Relaxed structures from a DFT study of an O vacancy near the interface of amorphous Al2O3 on amorphous InGaZnO4

They can include metastable forms and reference structures, such as a clean host or a free molecule. Learned potentials proposed many of the starting structures, and made any amorphous part.

A periodic cell (Al52Ga20In20O157Zn20, charge +2), relaxed in r2SCAN:
269
Lattice="11 0 0 0 11 0 0 0 25.6374" pbc="T T T"
O 5.735 6.94 0.258
O 0.289 9.902 0.26
Ga 8.422 3.807 0.378
O 7.593 9.531 0.356
In 2.565 3.916 0.503
Zn 6.969 0.325 0.689
Zn 3.625 0.514 0.73
In 3.596 7.469 1.037
O 9.052 5.376 1.141
In 0.02 6.137 1.093
O 1.435 7.712 1.065
In 9.473 9.085 1.089
O 5.727 3.129 1.255
Ga 5.649 5.117 1.264
O 3.816 5.375 1.348
O 3.404 9.707 1.51
O 3.053 2.172 1.627
O 9.129 2.655 1.617
Zn 0.032 2.876 1.645
O 0.426 0.969 1.747
Zn 1.537 9.624 1.834
O 0.983 4.462 2.115
O 5.679 0.25 2.186
O 9.761 7.529 2.51
Ga 5.811 2.008 2.641
O 8.905 10.535 2.577
O 6.443 5.512 2.918
Zn 8.561 5.809 3.029
O 4.475 7.664 2.985
Ga 10.478 0.276 3.164
Ga 2.886 1.983 3.433
In 4.404 9.842 3.405
Zn 8.889 2.783 3.544
O 0.52 9.697 3.495
O 1.204 6.692 3.625
O 7.231 1.91 3.783
O 4.636 2.616 3.946
Ga 1.416 4.844 3.926
Ga 10.877 7.935 3.94
O 2.977 0.281 4.047
Zn 5.085 4.636 4.112
Zn 3.037 7.067 4.207
O 1.655 2.971 4.315
O 9.396 4.461 4.27
In 6.149 7.315 4.321
In 7.598 10.867 4.31
O 6.182 9.376 4.369
O 10.138 1.416 4.556
O 3.275 5.138 4.552
O 8.044 6.833 4.985
Zn 1.751 10.112 5.023
O 3.133 8.773 5.074
Ga 5.696 2.316 5.587
Zn 0.105 2.906 5.617
O 6.259 4.092 5.582
O 10.761 8.051 5.728
O 8.911 10.081 5.725
O 0.871 4.864 5.824
O 6.641 0.838 6.004
In 8.35 4.919 5.992
O 5.138 6.747 6.099
In 2.781 3.996 6.357
O 4.094 2.257 6.585
Zn 0.371 6.477 6.714
In 8.806 8.187 6.666
O 0.99 10.679 6.723
In 9.923 0.499 6.83
In 3.973 8.231 6.935
Zn 2.723 0.86 7.115
O 9.706 2.623 7.071
O 1.468 2.5 7.155
O 4.204 10.328 7.33
Zn 5.68 5.332 7.397
O 9.495 6.213 7.376
O 1.859 7.594 7.572
In 6.425 10.765 7.737
O 7.462 4.446 7.833
O 7.05 8.732 7.761
Ga 0.905 9.192 7.856
O 3.989 4.469 8.001
O 8.434 0.388 8.379
O 10.186 8.874 8.441
In 8.052 2.558 8.539
Ga 4.358 2.68 8.542
O 6.032 1.872 8.593
In 0.243 3.045 8.777
Zn 8.602 5.516 9.028
O 3.316 1.119 9.103
O 4.224 8.255 9.069
Ga 3.884 10.148 9.22
O 10.941 1.004 9.273
O 5.92 6.058 9.281
O 1.971 9.694 9.35
Zn 2.26 7.513 9.56
In 6.334 8.095 9.622
O 9.481 3.832 9.683
O 5.689 10.355 9.859
Zn 1.623 0.498 10.021
O 1.661 3.872 10.038
Ga 10.001 7.914 10.043
O 8.321 7.071 10.194
Ga 4.68 5.254 10.342
O 0.47 6.883 10.349
In 9.36 0.194 10.367
O 4.502 3.388 10.385
Zn 6.011 1.312 10.49
O 7.917 1.744 10.623
O 3.176 6.352 10.791
Ga 2.864 2.994 11.221
O 9.723 9.338 11.229
O 2.115 1.383 11.64
In 1.162 5.283 11.596
In 9.111 3.037 11.723
O 3.42 9.329 11.804
Zn 7.493 6.358 11.931
O 5.424 5.905 12.01
Ga 4.226 7.489 11.951
O 5.918 8.435 11.992
O 5.194 1.203 12.192
O 10.015 0.947 12.342
Zn 5.08 10.298 12.297
O 10.994 3.511 12.353
O 8.195 4.713 12.527
O 2.792 4.186 12.609
Ga 0.776 1.282 12.868
Ga 9.779 8.943 13.029
O 8.3 7.758 13.248
O 0.545 8.29 13.336
Ga 2.28 9.139 13.251
Ga 5.951 2.105 13.55
Zn 4.316 4.954 13.458
O 3.315 7.331 13.522
O 0.415 5.604 13.551
O 7.825 2.26 13.704
Ga 6.676 8.408 13.79
O 1.421 10.757 13.779
O 5.872 3.886 13.958
Al 10.944 3.99 14.128
Al 7.695 4.158 14.127
O 6.294 10.169 14.063
O 0.384 2.185 14.433
Al 0.616 6.978 14.535
O 9.436 10.017 14.509
In 9.339 1.164 14.74
O 9.313 3.905 14.973
O 5.212 1.45 15.148
O 2.978 9.232 15.089
O 7.395 5.591 15.25
Al 3.584 7.503 15.337
O 10.158 7.299 15.446
O 5.756 7.628 15.374
O 4.109 5.7 15.463
Al 1.755 10.433 15.516
Al 6.164 0.051 15.58
O 2.898 3.338 15.703
O 1.912 6.745 15.668
O 0.638 4.255 15.879
Al 9.764 8.987 15.916
Al 2.359 5.018 16.047
Al 1.218 2.494 16.085
Al 5.788 5.547 16.06
Al 8.723 6.46 16.067
O 7.778 0.546 16.177
Al 4.388 2.603 16.234
O 2.017 0.945 16.273
O 8.188 8.214 16.445
O 0.334 9.678 16.374
O 10.36 2 16.686
O 5.506 3.882 16.711
O 5.456 9.907 16.726
Al 9.653 3.714 16.789
Al 6.494 8.47 16.819
O 9.282 5.41 17.341
O 3.858 7.743 17.284
O 7.967 3.083 17.55
O 4.18 1.637 17.675
Al 7.874 1.315 17.786
Al 4.119 9.415 17.774
O 2.592 10.136 17.763
O 2.266 5.271 17.851
O 6.563 5.832 17.855
O 1.536 2.595 18.023
Al 2.51 1.004 18.091
Al 6.53 3.982 18.145
Al 0.862 9.587 18.09
Al 2.641 6.927 18.296
O 10.451 3.684 18.541
O 1.182 7.87 18.541
O 6.47 0.557 18.562
Al 10.822 1.866 18.592
O 6.593 8.516 18.608
O 10.131 9.177 18.705
O 0.763 0.251 18.826
O 9.244 0.957 18.825
Al 1.206 4.213 18.822
Al 9.482 5.11 19.191
Al 7.158 6.929 19.166
Al 5.05 1.641 19.259
O 8.883 6.882 19.407
O 5.809 3.199 19.505
Al 10.592 7.579 19.469
O 4.52 9.549 19.582
Al 6.345 10.139 19.739
Al 9.46 10.458 19.695
O 3.276 1.053 19.847
O 0.097 5.702 19.809
O 3.499 6.798 19.868
O 0.441 2.04 20.395
O 2.095 4.145 20.377
O 8.573 4.449 20.506
O 6.02 6.608 20.492
O 7.952 10.199 20.467
Al 4.773 7.986 20.635
Al 0.926 0.324 20.705
O 5.595 0.689 20.804
O 2.062 9.906 20.84
Al 3.716 10.686 20.893
Al 2.946 5.545 21.006
O 0.077 7.816 21.145
O 10.38 10.57 21.142
O 6.09 8.999 21.403
Al 1.309 3.014 21.515
Al 0.142 5.999 21.662
O 4.288 4.68 21.794
Al 5.81 5.561 21.84
Al 1.686 8.367 21.811
Al 6.661 1.579 21.974
O 3.599 8.306 21.977
O 1.842 6.404 22.066
Al 7.579 9.649 22.099
Al 8.668 4.285 22.231
O 8.238 2.365 22.328
O 0.252 4.088 22.438
O 0.992 0.643 22.516
O 2.637 2.553 22.649
O 3.869 0.011 22.709
O 9.652 6.021 22.674
O 7.12 4.975 22.798
O 9.055 9.137 22.95
Al 10.602 10.358 22.898
O 6.924 0.075 22.997
Al 4.125 3.392 22.993
O 5.615 2.477 23.069
O 5.251 6.548 23.271
O 0.86 9.064 23.309
Al 2.458 0.886 23.352
Al 9.325 7.489 23.634
Al 4.2 7.942 23.575
Al 5.306 10.829 23.746
Al 8.792 1.853 23.956
O 10.015 0.578 24.225
Al 0.136 3.925 24.225
O 9.348 3.616 24.261
Al 6.597 5.921 24.28
O 7.704 7.288 24.311
O 5.379 9.133 24.268
O 4.152 3.589 24.729
O 2.876 7.937 24.686
O 2.182 0.476 24.994
Al 1.087 8.413 24.985
Al 5.747 2.662 25.08
O 1.04 5.135 25.099
O 10.365 7.625 25.075
O 5.175 0.862 25.162
O 7.513 1.952 25.197
O 0.639 2.573 25.272
Al 6.622 8.33 25.259
O 6.752 4.546 25.357
Al 0.483 0.741 25.541

A periodic cell (Al52Ga20In20O157Zn20, charge +2), relaxed in r2SCAN:
269
Lattice="11 0 0 0 11 0 0 0 25.6374" pbc="T T T"
O 7.577 9.497 0.23
Ga 8.305 3.766 0.349
O 0.272 9.906 0.251
In 2.557 3.95 0.553
O 5.68 7.176 0.635
Zn 6.992 0.269 0.749
Zn 3.559 0.537 0.707
Ga 5.681 5.295 1.118
O 8.971 5.343 1.11
In 3.567 7.515 1.101
O 1.391 7.717 1.138
In 9.411 9.087 1.062
O 5.849 3.221 1.206
In 10.95 6.142 1.168
O 3.83 5.386 1.356
O 9.088 2.665 1.622
O 3.331 9.81 1.616
O 0.397 0.966 1.749
O 3.078 2.19 1.669
Zn 10.991 2.888 1.657
Zn 1.454 9.642 1.862
O 0.933 4.48 2.175
O 5.805 0.291 2.37
O 8.758 10.626 2.443
O 9.638 7.553 2.54
Ga 5.765 2.12 2.607
O 6.384 5.569 2.883
Zn 8.44 5.837 2.967
Ga 10.335 0.309 3.088
O 4.277 7.7 3.109
Ga 2.82 2.028 3.466
Zn 8.834 2.89 3.522
O 0.372 9.737 3.502
In 4.242 9.882 3.521
O 1.032 6.72 3.725
O 7.14 2.108 3.843
O 4.567 2.699 3.919
Zn 4.952 4.715 3.977
Ga 1.314 4.879 3.988
Ga 10.717 7.989 3.988
In 7.344 10.936 4.143
O 2.89 0.374 4.206
O 1.579 3.013 4.34
O 9.353 4.566 4.257
Zn 2.856 7.124 4.304
In 6.016 7.338 4.303
O 10.073 1.472 4.487
O 5.998 9.402 4.49
O 3.176 5.19 4.6
O 7.915 6.909 4.998
O 2.922 8.846 5.147
Zn 1.563 10.202 5.05
Ga 5.704 2.457 5.518
O 6.148 4.27 5.531
O 8.74 10.069 5.465
Zn 0.112 2.945 5.654
O 10.632 8.145 5.791
O 0.827 4.913 5.927
O 6.559 0.92 5.96
In 8.274 5.003 5.957
O 5.014 6.85 6.12
In 2.768 4.096 6.438
In 9.729 0.554 6.477
O 4.135 2.396 6.625
In 8.629 8.256 6.586
Zn 0.252 6.544 6.743
O 0.775 10.766 6.737
O 9.713 2.639 7.031
In 3.85 8.318 6.955
Zn 2.737 0.95 7.088
O 1.49 2.524 7.164
Zn 5.646 5.406 7.315
O 4.108 10.421 7.336
O 9.365 6.326 7.391
O 1.707 7.691 7.615
In 6.308 10.849 7.683
O 7.408 4.424 7.774
O 7.004 8.847 7.792
Ga 0.762 9.297 7.876
O 8.4 0.432 8.142
O 3.993 4.565 8.106
In 8.053 2.561 8.505
Ga 4.386 2.717 8.573
O 10.073 9.073 8.64
O 6.046 1.891 8.672
In 0.199 3.058 8.751
Zn 8.477 5.537 9.006
O 3.282 1.19 9.133
O 4.161 8.344 9.074
O 5.926 6.147 9.198
O 1.902 9.772 9.337
Ga 3.831 10.24 9.252
O 10.867 1.183 9.621
O 9.4 3.839 9.632
Zn 2.186 7.632 9.574
In 6.285 8.172 9.638
O 5.655 10.418 9.845
O 1.642 3.92 9.952
In 9.304 10.922 9.986
Zn 1.573 0.523 10.079
Ga 4.587 5.305 10.123
Ga 9.937 7.919 10.139
O 8.273 7.082 10.219
O 4.488 3.435 10.391
O 0.438 6.948 10.391
Zn 6.077 1.299 10.579
O 8.03 1.521 10.598
O 3.144 6.408 10.721
Ga 2.805 2.988 11.121
O 9.694 9.372 11.323
In 9.225 2.866 11.634
In 1.155 5.341 11.56
O 2.146 1.376 11.673
O 3.393 9.394 11.789
O 5.398 5.943 11.886
Zn 7.468 6.254 11.89
Ga 4.209 7.545 11.878
O 5.898 8.493 11.947
O 10.971 3.67 12.234
O 5.213 1.281 12.284
O 8.196 4.577 12.415
Zn 5.02 10.36 12.38
O 2.708 4.169 12.509
O 10.087 1.102 12.781
Ga 0.924 1.245 13.016
Ga 9.766 8.91 13.111
Zn 4.228 4.964 13.161
O 8.3 7.675 13.249
Ga 2.278 9.107 13.271
O 3.25 7.365 13.431
O 0.525 8.267 13.427
Ga 5.892 2.152 13.707
O 0.612 5.6 13.671
Ga 6.692 8.41 13.729
O 7.73 2.241 13.826
O 1.523 10.728 13.881
Al 0.123 3.959 14
Al 7.909 4.037 14.04
O 5.877 4.052 13.98
O 6.255 10.151 14.067
O 1.004 2.472 14.345
O 9.471 9.935 14.6
Al 0.64 6.984 14.666
In 9.319 1.083 14.773
O 9.533 3.749 14.851
O 3.126 9.204 15.079
O 3.997 5.652 15.16
O 5.802 7.39 15.159
O 7.567 5.345 15.32
Al 5.709 5.376 15.306
Al 3.619 7.471 15.26
O 5.33 1.478 15.365
Al 1.958 10.417 15.604
O 10.219 7.254 15.668
Al 6.214 10.934 15.651
O 3.078 3.37 15.818
O 1.968 6.793 15.779
Al 2.452 5.03 16.044
Al 1.464 2.475 16.076
O 0.719 4.241 16.13
Al 9.832 9.001 16.068
O 7.833 0.413 16.214
Al 8.688 6.544 16.208
O 2.301 0.951 16.304
Al 4.571 2.733 16.431
O 8.162 8.262 16.377
O 0.49 9.665 16.376
O 10.57 1.856 16.517
Al 9.986 3.593 16.665
O 5.676 4.132 16.651
O 5.566 9.696 16.729
Al 6.449 8.081 16.883
Al 7.334 4.508 17.108
O 9.124 5.149 17.277
O 4.085 7.627 17.277
O 8.056 2.939 17.354
O 6.925 6.29 17.541
O 2.786 10.139 17.725
Al 7.908 1.232 17.784
O 2.626 5.182 17.824
Al 4.252 9.297 17.836
O 4.324 1.935 17.949
O 1.62 2.531 18.059
Al 1.045 9.567 18.075
Al 2.684 1.011 18.155
Al 2.831 6.845 18.318
O 10.458 3.507 18.502
O 6.498 0.562 18.631
Al 10.936 1.755 18.618
Al 1.318 4.245 18.643
O 1.474 7.942 18.582
O 10.224 9.057 18.572
O 9.336 0.823 18.745
O 6.726 8.528 18.676
O 0.893 0.174 18.837
O 0.325 5.753 18.982
Al 9.73 5.037 19.139
Al 7.301 6.96 19.198
O 9.009 6.722 19.335
Al 10.803 7.452 19.293
Al 5.151 1.553 19.486
O 4.588 9.344 19.644
Al 9.501 10.304 19.645
Al 6.395 10.017 19.755
O 3.374 0.89 19.904
O 3.579 6.661 19.94
O 6.116 6.199 20.283
O 0.465 1.901 20.438
O 6.064 2.902 20.446
O 1.96 4.173 20.357
O 8.003 10.14 20.484
Al 0.974 0.188 20.731
Al 4.892 7.716 20.749
O 5.617 0.395 20.873
O 9.666 4.677 20.878
O 2.076 9.753 20.863
Al 3.762 10.462 20.949
O 0.084 7.51 21.026
Al 5.96 4.6 21.09
Al 2.925 5.472 21.076
O 10.441 10.37 21.09
O 6.272 8.668 21.422
Al 1.293 2.972 21.497
O 4.296 4.562 21.759
Al 0.017 5.8 21.802
Al 1.66 8.191 21.803
Al 6.623 1.653 21.866
O 3.637 8.212 21.993
O 1.792 6.285 22.128
Al 7.598 9.598 22.129
O 8.276 2.334 22.285
Al 8.873 4.19 22.41
O 7.171 4.831 22.397
O 0.997 0.464 22.539
O 2.65 2.445 22.571
O 0.375 3.991 22.596
O 3.885 10.926 22.755
Al 10.6 10.246 22.887
O 6.965 0.075 22.994
Al 4.085 3.334 23.027
O 9.73 5.947 23.04
O 9.063 9.075 22.992
O 5.598 2.42 23.131
Al 2.465 0.811 23.332
O 0.774 8.868 23.288
O 5.056 6.428 23.541
Al 4.158 7.889 23.639
Al 6.601 5.772 23.802
Al 9.277 7.466 23.775
Al 5.352 10.818 23.776
Al 8.737 1.747 23.916
O 10.007 0.531 24.201
O 9.325 3.555 24.226
O 7.592 7.178 24.244
O 5.367 9.107 24.244
Al 0.119 3.921 24.33
O 4.061 3.461 24.764
O 2.834 8.022 24.76
O 2.154 0.497 24.989
Al 1.052 8.392 25.027
Al 5.723 2.633 25.07
O 5.203 0.809 25.246
O 7.509 1.954 25.197
O 6.697 4.609 25.153
O 1.001 5.148 25.2
O 10.281 7.653 25.223
Al 6.56 8.241 25.235
O 0.6 2.566 25.342
Al 0.45 0.736 25.526

A periodic cell (Al52Ga20In20O157Zn20, charge +2), relaxed in r2SCAN:
269
Lattice="11 0 0 0 11 0 0 0 25.6374" pbc="T T T"
O 7.636 9.466 0.182
O 0.289 9.874 0.252
Ga 8.377 3.827 0.355
In 2.623 3.941 0.488
O 5.754 7.147 0.65
Zn 3.607 0.516 0.733
Zn 7.128 0.246 0.798
In 9.454 9.039 1.016
O 9.036 5.389 1.122
In 0.013 6.116 1.097
In 3.618 7.501 1.089
O 1.408 7.699 1.112
O 5.863 3.178 1.221
Ga 5.718 5.268 1.154
O 3.863 5.38 1.334
O 3.088 2.184 1.639
O 9.155 2.7 1.597
Zn 0.062 2.886 1.606
O 3.367 9.768 1.599
O 0.425 0.966 1.715
Zn 1.493 9.606 1.861
O 1.008 4.475 2.104
O 5.842 0.248 2.354
O 8.781 10.629 2.381
O 9.68 7.561 2.512
Ga 5.816 2.075 2.615
O 6.43 5.532 2.904
Zn 8.501 5.848 2.992
Ga 10.363 0.3 3.057
O 4.327 7.675 3.096
Ga 2.848 2.016 3.442
Zn 8.882 2.874 3.508
O 0.399 9.733 3.479
In 4.288 9.855 3.511
O 1.08 6.703 3.68
O 7.209 2.058 3.816
O 4.605 2.656 3.913
Ga 1.363 4.863 3.94
Zn 5.01 4.673 4.003
Ga 10.767 7.973 3.959
O 2.908 0.343 4.14
In 7.392 10.907 4.144
O 1.588 2.998 4.298
O 9.396 4.542 4.261
Zn 2.9 7.097 4.285
In 6.056 7.309 4.309
O 10.11 1.448 4.468
O 6.045 9.372 4.481
O 3.22 5.16 4.564
O 7.963 6.88 4.986
Zn 1.601 10.182 5.032
O 2.959 8.822 5.123
Ga 5.695 2.413 5.542
O 6.187 4.21 5.549
O 8.79 10.06 5.47
Zn 0.12 2.968 5.638
O 10.676 8.123 5.756
O 6.57 0.881 5.937
O 0.866 4.915 5.88
In 8.308 4.973 5.965
O 5.048 6.814 6.12
In 2.787 4.081 6.412
In 9.776 0.552 6.484
O 4.118 2.352 6.606
In 8.687 8.239 6.59
Zn 0.299 6.536 6.726
O 0.835 10.754 6.728
In 3.878 8.29 6.941
O 9.716 2.642 7.011
Zn 2.72 0.936 7.094
O 1.485 2.537 7.158
O 4.13 10.398 7.304
Zn 5.662 5.384 7.355
O 9.418 6.304 7.382
O 1.746 7.683 7.61
In 6.347 10.824 7.668
O 7.441 4.44 7.795
O 7.037 8.817 7.776
Ga 0.811 9.296 7.893
O 8.43 0.423 8.145
O 3.996 4.534 8.066
In 8.076 2.561 8.5
O 6.058 1.896 8.625
Ga 4.386 2.718 8.566
O 10.11 9.044 8.603
In 0.235 3.044 8.775
Zn 8.54 5.532 9.015
O 3.305 1.173 9.119
O 4.188 8.328 9.063
O 5.929 6.123 9.232
Ga 3.859 10.226 9.204
O 1.943 9.759 9.354
O 10.926 1.126 9.547
O 9.442 3.825 9.645
Zn 2.223 7.583 9.571
In 6.309 8.153 9.628
O 5.676 10.409 9.811
O 1.674 3.873 10.014
In 9.332 10.945 10.012
Zn 1.627 0.519 10.103
Ga 9.979 7.905 10.115
O 8.305 7.081 10.21
Ga 4.657 5.297 10.253
O 4.516 3.429 10.39
O 0.461 6.898 10.368
Zn 6.089 1.291 10.526
O 8.037 1.544 10.572
O 3.179 6.405 10.761
Ga 2.87 2.986 11.2
O 9.753 9.365 11.292
In 1.151 5.284 11.579
O 2.162 1.374 11.711
In 9.184 2.887 11.676
O 5.436 5.946 11.947
Zn 7.502 6.298 11.924
Ga 4.231 7.554 11.906
O 5.899 8.52 11.931
O 3.389 9.365 11.858
O 5.189 1.294 12.207
O 10.969 3.599 12.302
O 8.171 4.596 12.428
Zn 5.018 10.378 12.362
O 2.775 4.187 12.57
O 10.038 1.03 12.711
Ga 0.87 1.233 12.989
Ga 9.778 8.932 13.089
O 8.283 7.745 13.209
Zn 4.193 5.133 13.332
Ga 2.274 9.104 13.312
O 0.548 8.259 13.393
O 3.369 7.276 13.504
Ga 5.876 2.169 13.624
O 0.572 5.584 13.62
Ga 6.674 8.456 13.726
O 7.718 2.27 13.761
O 1.455 10.714 13.89
O 6.295 10.226 14.024
Al 0.081 3.962 14.092
O 5.838 4.01 14.057
Al 7.845 4.098 14.07
O 0.811 2.36 14.401
Al 0.649 6.96 14.617
O 9.427 9.944 14.593
In 9.307 1.13 14.734
O 9.44 3.782 14.903
O 3.051 9.189 15.103
O 5.196 1.433 15.21
O 7.486 5.495 15.226
O 5.751 7.681 15.235
Al 3.698 7.482 15.334
O 4.125 5.665 15.419
O 10.162 7.24 15.498
Al 6.184 0.018 15.59
Al 5.773 5.09 15.557
Al 1.852 10.39 15.616
O 1.98 6.762 15.727
O 2.969 3.366 15.815
O 0.659 4.249 16.002
Al 9.797 8.927 15.986
Al 1.348 2.475 16.11
Al 2.382 5.029 16.112
O 7.79 0.53 16.18
Al 8.7 6.42 16.16
O 2.182 0.925 16.331
Al 4.385 2.534 16.346
O 0.403 9.614 16.428
O 8.182 8.154 16.486
O 10.481 1.933 16.619
Al 9.872 3.701 16.731
O 5.56 3.803 16.749
Al 6.452 8.33 16.803
O 5.514 9.868 16.756
O 9.403 5.346 17.332
O 3.997 7.7 17.325
O 8.058 3.036 17.538
Al 7.938 1.283 17.783
O 4.246 1.686 17.846
O 2.681 10.083 17.792
O 2.337 5.243 17.915
O 6.845 5.806 17.913
Al 4.217 9.37 17.857
O 1.599 2.551 18.071
Al 6.696 4.041 18.057
Al 0.949 9.518 18.141
Al 2.583 0.963 18.184
Al 2.778 6.88 18.357
O 6.526 0.596 18.613
Al 10.896 1.807 18.589
O 10.491 3.604 18.564
O 1.299 7.807 18.609
O 6.648 8.498 18.619
O 0.855 0.202 18.847
O 9.326 0.875 18.786
O 10.227 9.112 18.756
Al 1.256 4.176 18.876
Al 9.499 5.049 19.167
Al 7.282 6.942 19.191
Al 5.151 1.656 19.39
O 9.005 6.842 19.433
Al 10.696 7.505 19.509
O 5.943 3.396 19.6
O 4.606 9.504 19.656
Al 9.518 10.402 19.714
Al 6.41 10.093 19.751
O 0.125 5.583 19.851
O 3.637 6.712 19.92
O 3.345 0.971 19.956
O 0.496 1.995 20.406
O 2.181 4.095 20.415
O 8.398 4.415 20.439
O 6.172 6.426 20.478
O 8.009 10.172 20.499
Al 0.992 0.28 20.726
Al 4.931 7.792 20.752
O 5.737 0.732 20.86
Al 6.261 4.697 20.933
O 2.078 9.814 20.851
Al 3.726 10.532 20.954
Al 3.127 5.444 21.065
O 0.174 7.709 21.188
O 10.441 10.531 21.158
O 6.211 8.864 21.414
Al 1.389 2.949 21.532
O 4.53 4.527 21.67
Al 0.248 5.91 21.687
Al 1.763 8.29 21.847
O 3.676 8.274 22.008
Al 6.766 1.458 22.106
O 1.961 6.298 22.094
Al 7.645 9.565 22.129
Al 8.775 4.203 22.222
O 8.348 2.265 22.328
O 0.263 4.016 22.419
O 1.082 0.621 22.515
O 7.096 4.735 22.532
O 9.675 5.927 22.629
O 2.728 2.557 22.67
O 3.941 10.967 22.738
O 9.125 9.05 22.947
Al 10.662 10.3 22.905
Al 4.25 3.393 22.998
O 5.697 2.391 23.141
O 6.97 10.954 23.069
O 0.908 9.021 23.317
Al 2.545 0.888 23.361
O 5.017 6.375 23.605
Al 9.305 7.389 23.617
Al 4.164 7.85 23.65
Al 5.345 10.74 23.832
Al 6.57 5.732 23.857
Al 8.872 1.828 23.992
O 10.076 0.535 24.214
O 9.368 3.613 24.231
Al 0.162 3.9 24.223
O 7.623 7.143 24.168
O 5.367 9.045 24.282
O 4.183 3.487 24.746
O 2.847 7.985 24.759
O 2.21 0.46 24.99
Al 1.083 8.39 25.007
Al 5.783 2.587 25.101
O 1.052 5.119 25.089
O 10.353 7.569 25.056
O 7.572 1.922 25.205
O 6.764 4.622 25.236
Al 6.616 8.197 25.223
O 5.232 0.785 25.252
O 0.648 2.545 25.25
Al 0.51 0.715 25.52
